Relaxed structures: Im-3m Nb(111) on C2/c Al2Ge2O7(100)

4 cells of Nb(111) on 1 of Al2Ge2O7(100), with [1-21] along [010]; the film is strained by +4.1% and −4.3% in the plane and +0.4% along its normal. The learned potential PET-MAD placed the film on the substrate, for up to three pairs of terminations. DFT then relaxed up to 6 Å on each side of the interface, with the rest of the substrate held and the rest of the film rigid, and the same atoms of each slab alone.

The interface (Al24Ge24Nb52O84), relaxed in r2SCAN+rVV10:
184
Lattice="7.7249 0 0 0 9.7034 0 0 0 46.08" pbc="T T F"
O 5.543 0.933 6.949
O 3.325 2.94 6.868
O 4.401 7.789 6.869
O 2.178 5.785 6.952
Ge 2.691 4.302 7.684
Ge 5.03 9.153 7.682
Al 4.298 1.856 7.761
Al 3.426 6.707 7.763
O 3.518 0.296 8.355
O 4.203 5.147 8.358
O 1.554 3.769 8.909
O 6.169 8.629 8.909
O 4.473 2.219 9.54
O 3.253 7.072 9.541
Al 3.287 0.669 10.112
Al 4.438 5.521 10.114
O 7.193 1.774 10.29
O 5.97 4.431 10.334
O 0.532 6.625 10.287
O 1.756 9.282 10.333
Ge 5.795 2.696 10.625
Ge 1.964 3.609 10.602
Ge 1.93 7.547 10.625
Ge 5.761 8.462 10.603
O 2.126 1.864 10.873
O 5.6 6.717 10.87
O 3.289 4.601 11.04
O 4.436 9.453 11.041
Al 0.595 0.73 11.112
Al 7.132 5.582 11.113
O 0.609 4.174 11.58
O 7.117 9.025 11.581
O 5.168 2.525 12.244
O 2.555 7.378 12.244
O 0.629 0.855 12.924
O 7.096 5.707 12.924
Al 0.591 4.33 13.402
Al 7.134 9.182 13.402
O 3.336 0.558 13.646
O 2.106 3.191 13.641
O 4.389 5.409 13.646
O 5.619 8.042 13.641
Ge 5.785 2.362 13.87
Ge 1.94 7.213 13.87
Ge 1.922 1.458 13.968
Ge 5.803 6.31 13.968
O 5.969 0.629 14.197
O 7.198 3.262 14.193
O 1.756 5.481 14.197
O 0.527 8.114 14.193
Al 3.271 4.342 14.436
Al 4.454 9.193 14.436
O 4.492 2.965 14.915
O 3.233 7.816 14.915
O 1.285 1.291 15.584
O 6.44 6.142 15.584
O 3.233 4.468 16.253
O 4.492 9.32 16.253
Al 4.454 3.091 16.732
Al 3.271 7.943 16.732
O 5.969 1.952 16.971
O 0.527 4.171 16.975
O 1.756 6.804 16.971
O 7.198 9.022 16.975
Ge 1.922 1.123 17.2
Ge 5.803 5.975 17.2
Ge 5.785 0.219 17.298
Ge 1.94 5.071 17.298
O 3.336 2.024 17.522
O 5.619 4.242 17.527
O 4.389 6.875 17.522
O 2.106 9.094 17.527
Al 7.134 3.103 17.766
Al 0.591 7.955 17.766
O 0.629 1.726 18.244
O 7.096 6.578 18.244
O 5.147 0.052 18.914
O 2.578 4.904 18.914
O 7.096 3.229 19.583
O 0.629 8.081 19.583
Al 0.591 1.853 20.061
Al 7.134 6.704 20.061
O 2.106 0.713 20.3
O 4.389 2.932 20.305
O 5.619 5.565 20.3
O 3.336 7.783 20.305
Ge 1.94 4.736 20.529
Ge 5.785 9.588 20.529
Ge 5.803 3.832 20.628
Ge 1.922 8.684 20.628
O 7.198 0.785 20.852
O 1.756 3.004 20.857
O 0.527 5.636 20.852
O 5.969 7.855 20.857
Al 3.271 1.864 21.096
Al 4.454 6.716 21.096
O 4.521 0.479 21.61
O 3.224 5.329 21.591
O 6.41 3.7 22.24
O 1.312 8.601 22.255
O 3.188 1.955 22.914
O 4.551 6.8 22.908
Al 4.445 0.633 23.434
Al 3.284 5.437 23.408
O 0.386 1.818 23.512
O 7.327 6.7 23.474
O 1.786 4.306 23.79
Ge 5.807 3.515 23.851
Ge 5.849 7.425 23.928
Ge 1.933 8.393 23.862
O 5.986 9.187 23.869
Ge 1.884 2.522 24.004
O 5.581 1.806 24.24
O 4.351 4.339 24.235
O 2.155 6.656 24.155
O 3.449 9.124 24.187
Al 0.634 5.599 24.401
Al 7.13 0.773 24.531
O 7 4.36 24.837
O 0.817 9.186 24.994
O 2.342 1.84 25.526
O 5.365 6.702 25.521
O 0.303 6.207 26.095
Al 6.424 5.371 26.245
O 7.433 1.367 26.258
Al 1.355 0.596 26.366
Ge 4.277 7.426 26.994
O 5.805 3.923 27.161
Ge 1.523 4.337 27.589
O 0.439 9.053 27.715
O 2.362 0.768 27.86
Nb 7.286 2.546 27.935
O 6.309 6.22 27.912
Nb 0.389 7.145 27.941
Nb 4.039 4.391 28.119
Nb 4.103 9.556 28.298
Nb 2.812 6.859 29.041
Nb 2.636 2.347 29.15
Nb 6.628 9.524 29.089
Nb 6.625 4.663 29.251
Nb 1.47 9.467 29.75
Nb 5.412 7.041 29.798
Nb 5.266 2.161 30.031
Nb 1.432 4.667 30.172
Nb 0.141 2.179 30.907
Nb 0.218 7.076 30.945
Nb 4.017 4.596 30.972
Nb 4.047 9.429 30.972
Nb 2.753 7.072 31.916
Nb 6.612 9.455 31.886
Nb 2.712 2.169 31.973
Nb 6.567 4.633 32.014
Nb 5.275 2.169 32.913
Nb 1.41 4.61 32.944
Nb 5.283 7.064 32.871
Nb 1.4 9.46 32.852
Nb 0.109 2.189 33.84
Nb 3.972 4.615 33.84
Nb 0.109 7.041 33.84
Nb 3.972 9.467 33.84
Nb 2.661 2.19 34.781
Nb 6.524 4.616 34.781
Nb 2.661 7.041 34.781
Nb 6.524 9.467 34.781
Nb 5.209 2.189 35.742
Nb 1.346 4.615 35.742
Nb 5.209 7.041 35.742
Nb 1.346 9.467 35.742
Nb 0.053 2.191 36.653
Nb 3.915 4.616 36.653
Nb 0.053 7.042 36.653
Nb 3.915 9.468 36.653
Nb 2.63 2.189 37.728
Nb 6.492 4.615 37.728
Nb 2.63 7.041 37.728
Nb 6.492 9.467 37.728
Nb 5.183 2.188 38.535
Nb 1.321 4.614 38.535
Nb 5.183 7.04 38.535
Nb 1.321 9.466 38.535
Nb 0.006 2.191 39.24
Nb 3.868 4.617 39.24
Nb 0.006 7.042 39.24
Nb 3.868 9.468 39.24

The strained slab of Im-3m Nb(111) alone (Nb52), relaxed in r2SCAN+rVV10:
52
Lattice="7.7249 0 0 0 9.7034 0 0 0 24" pbc="T T F"
Nb 0.219 2.244 6.612
Nb 4.082 4.67 6.612
Nb 0.222 7.096 6.613
Nb 4.084 9.523 6.613
Nb 2.747 2.245 7.314
Nb 6.609 4.672 7.313
Nb 2.747 7.098 7.315
Nb 6.609 9.523 7.316
Nb 5.297 2.247 8.11
Nb 1.434 4.67 8.11
Nb 5.297 7.096 8.11
Nb 1.435 9.524 8.111
Nb 0.164 2.245 9.189
Nb 4.027 4.67 9.189
Nb 0.164 7.096 9.189
Nb 4.026 9.522 9.19
Nb 2.736 2.244 10.086
Nb 6.599 4.669 10.085
Nb 2.736 7.095 10.086
Nb 6.599 9.521 10.086
Nb 5.281 2.245 11.051
Nb 1.418 4.67 11.051
Nb 5.281 7.096 11.051
Nb 1.418 9.522 11.051
Nb 0.142 2.245 12.003
Nb 4.005 4.67 12.003
Nb 0.142 7.096 12.003
Nb 4.005 9.522 12.003
Nb 2.694 2.245 12.945
Nb 6.557 4.671 12.945
Nb 2.694 7.097 12.945
Nb 6.557 9.523 12.945
Nb 5.242 2.244 13.906
Nb 1.379 4.67 13.906
Nb 5.242 7.096 13.906
Nb 1.379 9.522 13.906
Nb 0.086 2.246 14.817
Nb 3.948 4.672 14.817
Nb 0.086 7.098 14.817
Nb 3.948 9.523 14.817
Nb 2.663 2.245 15.892
Nb 6.525 4.67 15.892
Nb 2.663 7.096 15.892
Nb 6.525 9.522 15.892
Nb 5.216 2.244 16.698
Nb 1.354 4.67 16.698
Nb 5.216 7.095 16.698
Nb 1.354 9.521 16.698
Nb 0.039 2.246 17.404
Nb 3.901 4.672 17.404
Nb 0.039 7.098 17.404
Nb 3.901 9.524 17.404
